Relaxed structures from a DFT study of these cases:
- the reaction [C5H7O2]* + Mo(C6H6)2 → [C5H7O2]Mo(C6H6)* + C6H6 at a full inhibitor layer of acetylacetone (enol) (bound by Hacac + NH2* → C5H7O2* + NH3; 3.4 per nm²) on amorphous Si3N4 with 4.3 NH2 and 4.3 NH per nm²
- the reaction [C5H7O2]* + Mo(C6H6)2 → [C5H7O2]Mo(C6H6)* + C6H6 at a full inhibitor layer of acetylacetone (enol) (bound by Hacac + NH2* → C5H7O2* + NH3; 3.4 per nm²), less one molecule per cell, on amorphous Si3N4 with 4.3 NH2 and 4.3 NH per nm²
- the reaction Mo(C6H6)2 → Mo(C6H6)* + C6H6 at a full inhibitor layer of acetylacetone (enol) (bound by Hacac + NH2* → C5H7O2* + NH3; 3.4 per nm²), less one molecule per cell, on amorphous Si3N4 with 4.3 NH2 and 4.3 NH per nm²

They can include metastable forms and reference structures, such as a clean host or a free molecule. Learned potentials proposed many of the starting structures, and made any amorphous part.

A slab (C27H55MoN43O6Si31), relaxed in r2SCAN+rVV10 with the first 39 atoms held:
163
Lattice="10.7284 0 0 0.5929 10.8538 0 0 0 30" pbc="T T F"
H 2.188 4.547 6
H 5.754 2.33 6.18
H 10.494 4.261 6.169
H 3.997 7.335 6.398
H 6.981 8.052 6.417
H 3.483 2.948 6.589
H 6.258 10.457 6.727
H 5.228 4.859 6.786
Si 1.007 4.577 6.898
H 1.956 8.568 7.009
H 10.335 1.802 7.178
N 3.734 6.919 7.282
Si 5.192 1.868 7.478
N 3.711 2.662 7.536
N 8.811 6.255 7.483
H 2.967 10.382 7.474
N 5.474 0.144 7.553
H 8.732 0.884 7.606
H 11.187 8.916 7.608
N 0.959 6.191 7.706
Si 7.428 7.49 7.714
N 8.138 0.096 7.828
Si 4.791 5.75 7.882
Si 2.231 7.385 7.867
N 10.335 8.554 8.019
N 1.193 3.546 8.275
Si 10.277 6.88 8.401
N 3.258 10.443 8.433
Si 10.619 2.415 8.501
N 6.178 6.616 8.522
Si 6.697 0.455 8.707
N 6.376 2.136 8.839
Si 2.889 3.427 8.774
Si 9.291 9.658 8.783
Si 8.696 4.95 8.914
N 7.897 8.588 8.904
N 9.094 3.269 8.985
N 3.942 4.813 9.137
N 2.371 7.853 9.543
N 0.55 1.123 9.535
Si 2.273 0.802 9.606
Si 3.495 9.265 9.636
Si 7.505 3.029 9.822
N 9.782 5.969 9.792
N 7.27 4.736 9.888
N 3.086 2.272 10.003
N 4.996 8.638 10.008
Si 6.656 8.917 10.05
Si 6.422 6.195 10.212
N 9.658 10.506 10.322
N 7.114 10.535 10.357
Si 3.901 5.117 10.819
N 3.452 10.584 10.799
Si 10.559 0.228 10.877
Si 1.946 7.084 11.116
N 7.071 7.568 11.082
N 5.006 6.297 11.234
N 2.288 5.35 11.343
N 7.811 2.457 11.432
Si 9.999 5.742 11.456
Si 8.434 10.355 11.535
Si 3.661 2.468 11.626
N 4.638 3.82 11.605
Si 4.699 7.957 11.619
N 0.99 9.664 11.635
N 11.082 7.05 11.742
N 10.464 4.083 11.768
N 3.044 7.996 12.131
N 10.555 1.338 12.215
Si 4.411 10.717 12.25
N 4.764 1.31 12.276
Si 9.448 2.704 12.26
Si 1.374 4.235 12.369
Si 10.651 8.567 12.448
N 8.962 8.879 12.394
Si 6.496 1.824 12.541
H 4.912 4.153 12.518
Si 7.92 7.525 12.533
N 2.231 2.731 12.587
N 8.69 6.012 12.558
N 5.309 9.289 12.571
N 7.4 0.431 12.916
Si 2.167 9.339 12.885
Si 1.313 1.375 13.184
N 2.974 10.832 13.31
H 6.692 3.996 13.353
H 8.811 5.537 13.451
H 5.291 9.052 13.564
N 6.404 3.112 13.767
H 8.003 10.799 13.802
O 0.956 4.786 13.876
O 6.956 7.599 13.905
N 0.904 8.725 13.879
N 9.154 2.775 13.986
H 3.212 6.277 13.973
H 5.483 3.232 14.177
H 9.368 1.84 14.344
H 9.859 3.393 14.395
H 1.026 7.992 14.567
O 0.832 1.726 14.717
H 3.548 4.713 14.731
C 2.982 5.655 14.843
C 1.529 5.378 14.955
H 9.242 7.11 15.045
O 4.325 8.332 14.978
H 9.281 8.886 15.045
C 7.319 8.042 15.118
H 3.324 2.254 15.319
C 8.762 8.006 15.44
O 10.341 10.756 15.59
H 5.327 1.424 15.734
H 3.361 6.176 15.72
Mo 7.723 3.287 15.759
O 9.332 4.665 15.759
C 1.423 1.532 15.9
C 5.015 8.768 15.911
C 6.437 8.566 16.022
H 7.493 0.271 16.128
C 0.779 5.65 16.075
C 2.63 2.352 16.159
H 2.337 3.405 16.216
C 6.048 1.877 16.413
C 10.152 5.393 16.441
C 7.31 1.256 16.537
H 8.9 8.017 16.515
H 3.924 10.471 16.483
C 11.104 10.638 16.543
H 4.92 3.751 16.643
C 0.915 0.657 16.793
H 1.338 6.183 16.838
C 5.842 3.22 16.863
H 6.894 8.912 16.941
C 4.346 9.593 16.976
H 3.134 2.062 17.079
H 0.482 8.584 17.062
C 8.312 1.911 17.337
H 5.105 6.192 17.423
H 3.507 9.032 17.393
H 9.279 1.459 17.5
C 10.919 9.521 17.546
H 1.439 0.553 17.733
C 6.818 3.833 17.713
H 8.596 6.102 17.733
C 9.678 5.948 17.757
H 9.868 9.441 17.824
H 5.015 9.91 17.775
H 2.994 4.985 17.906
C 7.992 3.11 18.021
H 10.177 6.882 18.019
H 6.616 4.79 18.172
C 4.578 6.365 18.356
H 0.798 9.649 18.441
H 8.765 3.583 18.609
H 9.884 5.245 18.569
C 3.388 5.698 18.622
H 6.031 7.765 19.089
C 5.096 7.255 19.29
C 2.701 5.941 19.806
H 1.77 5.422 20.008
C 4.413 7.496 20.476
C 3.211 6.844 20.731
H 4.816 8.192 21.202
H 2.677 7.035 21.655

A slab (C27H55MoN43O6Si31), relaxed in r2SCAN+rVV10 with the first 39 atoms held:
163
Lattice="10.7284 0 0 0.5929 10.8538 0 0 0 30" pbc="T T F"
H 2.188 4.547 6
H 5.754 2.33 6.18
H 10.494 4.261 6.169
H 3.997 7.335 6.398
H 6.981 8.052 6.417
H 3.483 2.948 6.589
H 6.258 10.457 6.727
H 5.228 4.859 6.786
Si 1.007 4.577 6.898
H 1.956 8.568 7.009
H 10.335 1.802 7.178
N 3.734 6.919 7.282
Si 5.192 1.868 7.478
N 3.711 2.662 7.536
N 8.811 6.255 7.483
H 2.967 10.382 7.474
N 5.474 0.144 7.553
H 8.732 0.884 7.606
H 11.187 8.916 7.608
N 0.959 6.191 7.706
Si 7.428 7.49 7.714
N 8.138 0.096 7.828
Si 4.791 5.75 7.882
Si 2.231 7.385 7.867
N 10.335 8.554 8.019
N 1.193 3.546 8.275
Si 10.277 6.88 8.401
N 3.258 10.443 8.433
Si 10.619 2.415 8.501
N 6.178 6.616 8.522
Si 6.697 0.455 8.707
N 6.376 2.136 8.839
Si 2.889 3.427 8.774
Si 9.291 9.658 8.783
Si 8.696 4.95 8.914
N 7.897 8.588 8.904
N 9.094 3.269 8.985
N 3.942 4.813 9.137
N 2.371 7.853 9.543
N 0.55 1.124 9.536
Si 2.273 0.802 9.607
Si 3.496 9.265 9.635
Si 7.506 3.029 9.821
N 9.78 5.97 9.792
N 7.27 4.736 9.889
N 3.085 2.271 10.003
N 4.997 8.637 10.009
Si 6.657 8.916 10.052
Si 6.422 6.195 10.213
N 9.656 10.508 10.322
N 7.112 10.535 10.358
Si 3.899 5.118 10.818
N 3.452 10.584 10.799
Si 10.557 0.231 10.878
Si 1.945 7.084 11.115
N 7.074 7.565 11.085
N 5.006 6.297 11.235
N 2.285 5.351 11.334
N 7.811 2.455 11.431
Si 9.998 5.744 11.456
Si 8.433 10.358 11.536
Si 3.657 2.468 11.627
N 4.633 3.821 11.605
Si 4.697 7.957 11.62
N 0.989 9.667 11.633
N 11.08 7.054 11.738
N 10.461 4.082 11.764
N 3.043 7.997 12.13
N 10.55 1.338 12.219
N 4.762 1.312 12.277
Si 9.445 2.706 12.262
Si 4.41 10.718 12.25
Si 1.372 4.238 12.365
Si 10.65 8.57 12.447
N 8.961 8.884 12.397
Si 6.493 1.828 12.538
H 4.904 4.155 12.518
Si 7.924 7.526 12.535
N 2.227 2.731 12.587
N 8.694 6.013 12.568
N 5.307 9.289 12.573
N 7.397 0.435 12.918
Si 2.165 9.341 12.883
Si 1.31 1.376 13.185
H 6.697 4.002 13.335
N 2.972 10.834 13.31
H 8.865 5.574 13.474
H 5.287 9.05 13.566
N 6.404 3.123 13.758
H 7.98 10.789 13.796
O 0.962 4.812 13.854
O 6.965 7.605 13.915
N 0.904 8.726 13.877
N 9.146 2.784 13.989
H 3.242 6.301 13.975
H 5.485 3.251 14.169
H 9.381 1.859 14.358
H 9.828 3.434 14.395
H 1.025 7.988 14.56
O 0.822 1.717 14.72
H 3.554 4.707 14.679
C 3.005 5.654 14.825
C 1.547 5.399 14.936
H 9.263 7.146 15.008
O 4.337 8.343 14.991
C 7.332 8.056 15.122
H 9.287 8.921 15.098
H 3.313 2.29 15.324
C 8.776 8.017 15.445
O 10.354 10.74 15.629
H 5.328 1.427 15.727
O 9.319 4.742 15.668
H 3.396 6.141 15.716
Mo 7.718 3.272 15.782
C 1.421 1.541 15.902
C 5.028 8.778 15.92
C 6.452 8.578 16.027
H 7.51 0.286 16.114
C 0.783 5.676 16.06
C 2.605 2.393 16.153
H 2.286 3.44 16.173
C 6.039 1.872 16.419
C 10.173 5.399 16.418
C 7.309 1.256 16.547
H 8.912 7.974 16.52
H 3.977 10.502 16.498
C 11.148 10.609 16.555
H 4.901 3.733 16.659
C 0.94 0.652 16.798
H 1.341 6.194 16.834
C 5.822 3.206 16.882
H 6.912 8.925 16.944
H 0.516 8.532 16.989
C 4.366 9.606 16.987
H 3.103 2.139 17.087
C 8.3 1.898 17.37
H 5.107 6.194 17.423
H 3.505 9.064 17.383
H 9.268 1.448 17.53
C 11.011 9.457 17.526
H 1.477 0.555 17.732
C 6.799 3.827 17.721
C 9.715 5.883 17.771
H 8.631 6.014 17.777
H 5.031 9.896 17.799
H 2.97 5.035 17.911
H 9.979 9.387 17.872
C 7.983 3.111 18.026
H 10.194 6.823 18.05
H 6.604 4.791 18.165
C 4.583 6.383 18.355
H 0.951 9.54 18.383
H 8.757 3.597 18.6
H 9.963 5.165 18.558
C 3.379 5.743 18.622
H 6.067 7.754 19.081
C 5.12 7.267 19.284
C 2.695 6.009 19.803
H 1.753 5.513 20.006
C 4.44 7.531 20.467
C 3.223 6.908 20.723
H 4.858 8.222 21.19
H 2.691 7.116 21.644

A slab (C21H49MoN43O6Si31), relaxed in r2SCAN+rVV10 with the first 39 atoms held:
151
Lattice="10.7284 0 0 0.5929 10.8538 0 0 0 30" pbc="T T F"
H 2.188 4.547 6
H 5.754 2.33 6.18
H 10.494 4.261 6.169
H 3.997 7.335 6.398
H 6.981 8.052 6.417
H 3.483 2.948 6.589
H 6.258 10.457 6.727
H 5.228 4.859 6.786
Si 1.007 4.577 6.898
H 1.956 8.568 7.009
H 10.335 1.802 7.178
N 3.734 6.919 7.282
Si 5.192 1.868 7.478
N 3.711 2.662 7.536
N 8.811 6.255 7.483
H 2.967 10.382 7.474
N 5.474 0.144 7.553
H 8.732 0.884 7.606
H 11.187 8.916 7.608
N 0.959 6.191 7.706
Si 7.428 7.49 7.714
N 8.138 0.096 7.828
Si 4.791 5.75 7.882
Si 2.231 7.385 7.867
N 10.335 8.554 8.019
N 1.193 3.546 8.275
Si 10.277 6.88 8.401
N 3.258 10.443 8.433
Si 10.619 2.415 8.501
N 6.178 6.616 8.522
Si 6.697 0.455 8.707
N 6.376 2.136 8.839
Si 2.889 3.427 8.774
Si 9.291 9.658 8.783
Si 8.696 4.95 8.914
N 7.897 8.588 8.904
N 9.094 3.269 8.985
N 3.942 4.813 9.137
N 2.371 7.853 9.543
Si 2.254 0.795 9.609
N 0.534 1.132 9.558
Si 3.484 9.262 9.632
Si 7.502 3.03 9.841
N 9.794 5.964 9.793
N 7.274 4.741 9.89
N 3.069 2.261 9.993
N 4.986 8.644 10.011
Si 6.645 8.92 10.041
Si 6.425 6.199 10.214
N 9.656 10.497 10.32
N 7.115 10.531 10.353
Si 3.931 5.094 10.825
N 3.413 10.564 10.801
Si 10.531 0.256 10.904
Si 1.958 7.071 11.107
N 7.053 7.584 11.089
N 5.011 6.294 11.236
N 2.306 5.34 11.308
N 7.802 2.473 11.464
Si 10.015 5.754 11.46
Si 8.438 10.315 11.523
Si 3.678 2.447 11.602
N 4.661 3.785 11.569
Si 4.696 7.951 11.619
N 11.101 7.053 11.747
N 0.968 9.688 11.657
N 10.494 4.115 11.828
N 3.034 7.991 12.136
N 4.752 1.257 12.208
Si 4.39 10.696 12.236
N 10.506 1.367 12.263
Si 9.424 2.758 12.315
Si 1.422 4.235 12.345
H 5.176 3.98 12.425
N 8.971 8.848 12.391
Si 6.472 1.749 12.531
N 8.703 6.025 12.54
Si 7.916 7.517 12.531
Si 10.653 8.562 12.455
N 2.235 2.712 12.572
N 5.285 9.273 12.592
N 7.406 0.373 12.889
Si 2.155 9.345 12.88
Si 1.301 1.38 13.186
H 8.566 5.356 13.288
N 2.958 10.831 13.312
H 5.246 9.035 13.588
H 3.601 6.162 13.706
N 6.186 2.859 13.787
H 8.101 10.807 13.801
O 1.212 4.869 13.886
O 6.984 7.593 13.932
N 0.891 8.749 13.903
N 9.111 3.09 14.025
H 3.912 4.45 14.012
H 6.973 3.261 14.287
H 9.94 3.59 14.35
H 5.449 2.593 14.423
H 9.108 2.192 14.53
C 3.515 5.369 14.451
H 1.04 8.01 14.578
O 0.81 1.716 14.733
C 2.097 5.181 14.849
H 9.306 7.039 14.949
O 4.369 8.311 15.034
C 7.366 7.929 15.168
H 9.314 8.795 15.197
H 4.127 5.646 15.306
H 3.389 1.197 15.395
C 8.822 7.858 15.482
O 9.207 0.571 15.754
C 1.347 1.387 15.912
H 2.911 2.82 15.916
H 5.488 3.957 15.884
C 2.777 1.752 16.113
O 10.06 4.974 16.071
C 1.696 5.312 16.149
C 6.48 8.335 16.125
C 5.044 8.481 16.052
H 6.426 1.675 16.463
H 8.974 7.697 16.548
Mo 8.412 3.944 16.626
C 9.966 0.271 16.675
C 6.195 3.834 16.689
C 0.422 5.149 16.748
H 2.497 5.542 16.842
C 0.594 0.764 16.851
C 6.689 2.551 17.045
H 3.115 1.528 17.123
H 6.307 5.975 17.052
H 6.923 8.534 17.094
H 3.308 9.072 17.151
C 4.355 8.849 17.347
C 6.65 5 17.373
H 10.655 9.2 17.607
H 9.044 9.955 17.65
C 10.112 10.142 17.738
H 1.086 0.526 17.786
H 4.842 9.705 17.82
C 7.679 2.448 18.055
H 4.426 8.014 18.051
C 0.343 5.219 18.243
H 8.142 1.492 18.259
C 7.595 4.884 18.433
H 10.104 5.64 18.522
H 1.154 5.826 18.649
H 0.403 4.231 18.713
H 10.35 10.51 18.738
C 8.129 3.606 18.759
H 7.955 5.775 18.935
H 8.909 3.512 19.506

A slab (C21H49MoN43O6Si31), relaxed in r2SCAN+rVV10 with the first 39 atoms held:
151
Lattice="10.7284 0 0 0.5929 10.8538 0 0 0 30" pbc="T T F"
H 2.188 4.547 6
H 5.754 2.33 6.18
H 10.494 4.261 6.169
H 3.997 7.335 6.398
H 6.981 8.052 6.417
H 3.483 2.948 6.589
H 6.258 10.457 6.727
H 5.228 4.859 6.786
Si 1.007 4.577 6.898
H 1.956 8.568 7.009
H 10.335 1.802 7.178
N 3.734 6.919 7.282
Si 5.192 1.868 7.478
N 3.711 2.662 7.536
N 8.811 6.255 7.483
H 2.967 10.382 7.474
N 5.474 0.144 7.553
H 8.732 0.884 7.606
H 11.187 8.916 7.608
N 0.959 6.191 7.706
Si 7.428 7.49 7.714
N 8.138 0.096 7.828
Si 4.791 5.75 7.882
Si 2.231 7.385 7.867
N 10.335 8.554 8.019
N 1.193 3.546 8.275
Si 10.277 6.88 8.401
N 3.258 10.443 8.433
Si 10.619 2.415 8.501
N 6.178 6.616 8.522
Si 6.697 0.455 8.707
N 6.376 2.136 8.839
Si 2.889 3.427 8.774
Si 9.291 9.658 8.783
Si 8.696 4.95 8.914
N 7.897 8.588 8.904
N 9.094 3.269 8.985
N 3.942 4.813 9.137
N 2.371 7.853 9.543
N 0.535 1.128 9.549
Si 2.257 0.796 9.611
Si 3.487 9.263 9.632
Si 7.5 3.028 9.835
N 9.796 5.966 9.787
N 7.275 4.74 9.893
N 3.064 2.266 10.001
N 4.988 8.641 10.012
Si 6.647 8.921 10.042
Si 6.425 6.199 10.213
N 9.657 10.495 10.321
N 7.114 10.531 10.352
Si 3.934 5.092 10.829
N 3.421 10.565 10.802
Si 10.535 0.257 10.897
Si 1.969 7.071 11.111
N 7.051 7.586 11.094
N 5.015 6.292 11.239
N 2.319 5.344 11.338
N 7.804 2.452 11.442
Si 10.034 5.752 11.448
Si 8.437 10.325 11.521
Si 3.672 2.446 11.615
N 4.664 3.78 11.569
Si 4.704 7.952 11.621
N 0.968 9.687 11.648
N 11.108 7.055 11.743
N 10.526 4.119 11.795
N 3.04 7.999 12.138
N 4.755 1.261 12.22
N 10.516 1.368 12.247
Si 4.393 10.698 12.243
Si 9.446 2.765 12.269
H 5.187 3.974 12.421
Si 1.429 4.235 12.376
Si 10.655 8.562 12.444
N 8.97 8.849 12.395
Si 6.477 1.759 12.531
N 8.73 6.024 12.534
Si 7.929 7.506 12.525
N 2.242 2.71 12.599
N 5.294 9.274 12.596
N 7.415 0.385 12.895
Si 2.155 9.355 12.87
Si 1.291 1.381 13.213
H 8.493 5.274 13.174
N 2.956 10.831 13.309
H 5.272 9.045 13.595
N 6.206 2.882 13.793
H 3.949 4.716 13.83
H 8.002 10.752 13.779
N 9.063 3.18 13.9
O 1.205 4.811 13.946
H 3.405 6.39 13.888
O 7.01 7.563 13.944
N 0.891 8.75 13.896
H 7.021 3.28 14.248
H 9.846 3.663 14.336
H 5.471 2.635 14.439
H 8.92 2.341 14.466
C 3.477 5.468 14.47
H 1.052 7.998 14.555
O 0.74 1.69 14.74
C 2.136 5.002 14.913
H 9.146 6.429 15.139
H 9.474 8.162 15.061
O 4.473 8.422 15.109
C 7.404 7.687 15.212
H 4.134 5.646 15.32
C 8.836 7.403 15.526
H 3.218 0.665 15.572
H 3.105 2.43 15.65
C 1.259 1.421 15.957
O 8.909 1.243 16.073
C 2.742 1.498 16.099
C 5.137 8.372 16.144
C 1.88 4.807 16.246
C 6.547 8.051 16.212
H 5.857 3.484 16.281
O 10.368 3.963 16.519
H 9.01 7.426 16.6
H 2.737 5.042 16.865
C 9.741 0.84 17.002
C 0.44 1.064 16.982
C 0.795 4.288 16.995
H 7.077 5.565 16.967
H 3.034 1.478 17.15
C 6.566 3.439 17.096
Mo 8.729 3.014 17.158
H 6.988 8.086 17.2
H 3.435 8.952 17.303
H 10.193 9.601 17.344
C 7.22 4.65 17.531
C 4.465 8.646 17.471
H 6.162 1.368 17.593
C 9.877 10.525 17.843
H 0.946 0.812 17.908
C 6.658 2.279 17.913
H 8.791 10.513 17.924
H 5.001 9.424 18.021
H 4.486 7.747 18.094
C 0.972 4.149 18.479
C 8.054 4.634 18.653
H 0.656 3.154 18.802
H 2.002 4.319 18.788
H 10.324 10.531 18.838
C 7.62 2.223 18.932
H 8.614 5.529 18.908
H 0.331 4.868 19.001
C 8.391 3.393 19.274
H 7.807 1.301 19.465
H 9.09 3.35 20.098

A slab (C15H43N43O6Si31), relaxed in r2SCAN+rVV10 with the first 39 atoms held:
138
Lattice="10.7284 0 0 0.5929 10.8538 0 0 0 27.5" pbc="T T F"
H 2.188 4.547 6
H 5.754 2.33 6.18
H 10.494 4.261 6.169
H 3.997 7.335 6.398
H 6.981 8.052 6.417
H 3.483 2.948 6.589
H 6.258 10.457 6.727
H 5.228 4.859 6.786
Si 1.007 4.577 6.898
H 1.956 8.568 7.009
H 10.335 1.802 7.178
N 3.734 6.919 7.282
Si 5.192 1.868 7.478
N 3.711 2.662 7.536
N 8.811 6.255 7.483
H 2.967 10.382 7.474
N 5.474 0.144 7.553
H 8.732 0.884 7.605
H 11.187 8.916 7.608
N 0.959 6.191 7.706
Si 7.428 7.49 7.714
N 8.138 0.096 7.828
Si 4.791 5.75 7.882
Si 2.231 7.385 7.867
N 10.335 8.554 8.019
N 1.193 3.546 8.275
Si 10.277 6.88 8.401
N 3.258 10.443 8.433
Si 10.619 2.415 8.501
N 6.178 6.616 8.522
Si 6.697 0.455 8.707
N 6.376 2.136 8.839
Si 2.889 3.427 8.774
Si 9.291 9.658 8.783
Si 8.696 4.95 8.914
N 7.897 8.588 8.904
N 9.094 3.269 8.985
N 3.942 4.813 9.137
N 2.371 7.853 9.543
N 0.548 1.138 9.549
Si 2.267 0.796 9.614
Si 3.491 9.26 9.631
Si 7.498 3.025 9.843
N 9.781 5.977 9.792
N 7.275 4.739 9.894
N 3.068 2.27 10.008
N 4.986 8.624 10.005
Si 6.643 8.922 10.039
Si 6.425 6.196 10.217
N 7.106 10.533 10.337
N 9.651 10.541 10.299
Si 3.935 5.089 10.829
N 3.433 10.561 10.803
Si 10.535 0.266 10.881
Si 1.97 7.076 11.104
N 7.04 7.587 11.1
N 2.314 5.345 11.313
N 5.016 6.285 11.251
Si 10.019 5.765 11.45
N 7.791 2.453 11.457
Si 8.435 10.359 11.499
Si 3.661 2.449 11.629
N 4.645 3.789 11.607
Si 4.72 7.949 11.626
N 0.979 9.685 11.596
N 0.386 7.056 11.742
N 10.501 4.122 11.795
N 3.047 7.998 12.139
N 4.739 1.267 12.239
N 10.497 1.362 12.246
Si 9.427 2.768 12.291
Si 1.416 4.239 12.331
N 8.983 8.875 12.315
Si 4.382 10.707 12.257
Si 10.652 8.58 12.41
H 5.129 3.983 12.482
N 8.709 6.031 12.543
Si 7.956 7.537 12.514
Si 6.462 1.754 12.553
N 2.214 2.718 12.6
N 5.265 9.282 12.594
Si 2.145 9.366 12.839
N 7.393 0.372 12.896
Si 1.267 1.38 13.198
N 2.939 10.841 13.305
H 8.929 5.642 13.457
H 5.796 9.29 13.459
H 7.784 10.648 13.706
N 6.213 2.861 13.837
H 3.598 6.168 13.763
N 9.066 3.101 13.939
O 1.182 4.913 13.854
N 0.87 8.799 13.86
O 7.167 7.822 13.952
H 6.29 5.333 14.116
H 7.091 3.226 14.203
H 9.649 3.806 14.382
H 3.779 4.522 14.376
H 9.05 2.278 14.527
H 5.617 2.507 14.575
C 3.38 5.513 14.612
H 0.966 8.107 14.592
O 0.737 1.622 14.753
C 1.91 5.453 14.816
H 9.6 0.037 14.874
C 6.587 7.242 14.997
C 6.638 5.765 15.056
H 3.406 1.729 15.249
H 7.674 5.447 15.205
O 6.34 10.207 15.161
O 9.77 5.599 15.393
H 3.877 5.91 15.493
C 1.415 1.348 15.89
H 2.562 3.132 15.922
H 6.037 5.377 15.876
C 1.318 5.929 15.948
C 9.887 10.842 15.919
C 2.718 2.056 16.036
C 6.002 7.997 15.97
C 5.931 9.44 16.038
H 9.119 10.08 16.044
H 8.878 0.963 16.196
C 10.623 5.937 16.221
H 1.972 6.33 16.712
C 0.935 0.505 16.827
H 5.575 7.449 16.8
C 11.05 10.529 16.82
H 3.168 1.859 17.006
H 4.186 10.067 17.062
C 5.261 10.01 17.263
H 5.036 0.164 17.446
C 10.207 6.418 17.582
H 10.363 7.501 17.644
O 10.985 9.594 17.613
H 1.557 0.346 17.7
H 9.155 6.196 17.748
H 5.402 9.387 18.147
H 10.819 5.963 18.364

A slab (C21H49MoN43O6Si31), relaxed in r2SCAN+rVV10 with the first 39 atoms held:
151
Lattice="10.7284 0 0 0.5929 10.8538 0 0 0 30" pbc="T T F"
H 2.188 4.547 6
H 5.754 2.33 6.18
H 10.494 4.261 6.169
H 3.997 7.335 6.398
H 6.981 8.052 6.417
H 3.483 2.948 6.589
H 6.258 10.457 6.727
H 5.228 4.859 6.786
Si 1.007 4.577 6.898
H 1.956 8.568 7.009
H 10.335 1.802 7.178
N 3.734 6.919 7.282
Si 5.192 1.868 7.478
N 3.711 2.662 7.536
N 8.811 6.255 7.483
H 2.967 10.382 7.474
N 5.474 0.144 7.553
H 8.732 0.884 7.606
H 11.187 8.916 7.608
N 0.959 6.191 7.706
Si 7.428 7.49 7.714
N 8.138 0.096 7.828
Si 4.791 5.75 7.882
Si 2.231 7.385 7.867
N 10.335 8.554 8.019
N 1.193 3.546 8.275
Si 10.277 6.88 8.401
N 3.258 10.443 8.433
Si 10.619 2.415 8.501
N 6.178 6.616 8.522
Si 6.697 0.455 8.707
N 6.376 2.136 8.839
Si 2.889 3.427 8.774
Si 9.291 9.658 8.783
Si 8.696 4.95 8.914
N 7.897 8.588 8.904
N 9.094 3.269 8.985
N 3.942 4.813 9.137
N 2.371 7.853 9.543
N 0.547 1.138 9.548
Si 2.266 0.796 9.615
Si 3.491 9.261 9.631
Si 7.497 3.025 9.841
N 9.78 5.977 9.791
N 7.274 4.739 9.893
N 3.066 2.271 10.011
N 4.986 8.624 10.002
Si 6.643 8.924 10.038
Si 6.426 6.197 10.217
N 7.107 10.534 10.337
N 9.652 10.538 10.3
Si 3.937 5.087 10.829
N 3.431 10.561 10.806
Si 10.534 0.27 10.882
Si 1.973 7.072 11.102
N 7.037 7.591 11.103
N 2.318 5.342 11.315
N 5.018 6.283 11.25
Si 10.021 5.765 11.447
N 7.791 2.452 11.455
Si 8.438 10.357 11.499
Si 3.657 2.447 11.635
N 4.643 3.785 11.607
Si 4.723 7.948 11.623
N 0.977 9.689 11.599
N 0.388 7.054 11.736
N 10.507 4.124 11.789
N 3.049 7.995 12.135
N 4.738 1.266 12.242
N 10.495 1.366 12.243
Si 9.429 2.769 12.278
Si 1.42 4.232 12.328
N 8.984 8.872 12.317
Si 4.378 10.708 12.264
Si 10.654 8.577 12.405
H 5.139 3.981 12.475
N 8.707 6.03 12.537
Si 7.955 7.537 12.517
Si 6.462 1.752 12.554
N 2.212 2.713 12.61
N 5.263 9.281 12.594
Si 2.148 9.364 12.834
N 7.394 0.372 12.895
Si 1.256 1.377 13.225
N 2.936 10.836 13.313
H 8.884 5.601 13.44
H 5.807 9.29 13.449
H 7.791 10.649 13.708
N 6.214 2.86 13.837
H 3.648 6.15 13.752
N 9.067 3.134 13.923
O 1.193 4.915 13.856
N 0.881 8.77 13.854
O 7.163 7.82 13.956
H 7.082 3.223 14.225
H 6.325 5.319 14.18
H 9.691 3.823 14.336
H 3.781 4.484 14.32
H 9.113 2.303 14.501
H 1.011 8.031 14.533
H 5.572 2.541 14.551
C 3.413 5.479 14.585
O 0.672 1.627 14.743
C 1.943 5.464 14.792
C 6.597 7.253 15.016
C 6.673 5.778 15.108
O 6.328 10.226 15.155
H 7.716 5.483 15.254
H 10.496 10.212 15.343
H 8.776 0.704 15.373
H 3.331 1.523 15.377
O 9.812 5.67 15.408
H 3.927 5.838 15.473
H 2.683 3.127 15.738
H 6.093 5.395 15.945
C 1.37 6.032 15.896
C 1.273 1.543 15.97
C 2.663 2.079 16.046
C 5.996 8.017 15.974
C 5.893 9.46 16.02
C 9.841 10.795 15.997
C 10.679 6.164 16.136
H 8.754 3.219 16.364
H 9.034 10.159 16.367
H 2.044 6.471 16.622
H 6.612 1.959 16.722
H 5.571 7.473 16.807
C 0.603 1.076 17.044
H 4.088 10.079 16.96
H 3.051 2.01 17.061
H 10.448 8.06 17.096
C 9.988 0.532 17.165
C 5.155 10.035 17.205
C 10.276 7.003 17.324
H 4.906 0.198 17.383
C 8.333 3.15 17.357
H 9.219 6.858 17.54
C 7.132 2.409 17.56
H 1.141 1.129 17.985
H 5.269 9.43 18.105
H 10.878 6.769 18.204
H 10.084 4.05 18.286
O 10.34 10.781 18.383
C 9.116 3.598 18.459
Mo 8.713 1.47 18.724
C 6.646 2.232 18.897
H 5.746 1.661 19.079
C 8.628 3.408 19.79
C 7.355 2.805 19.987
H 9.215 3.734 20.637
H 7.044 2.561 20.996
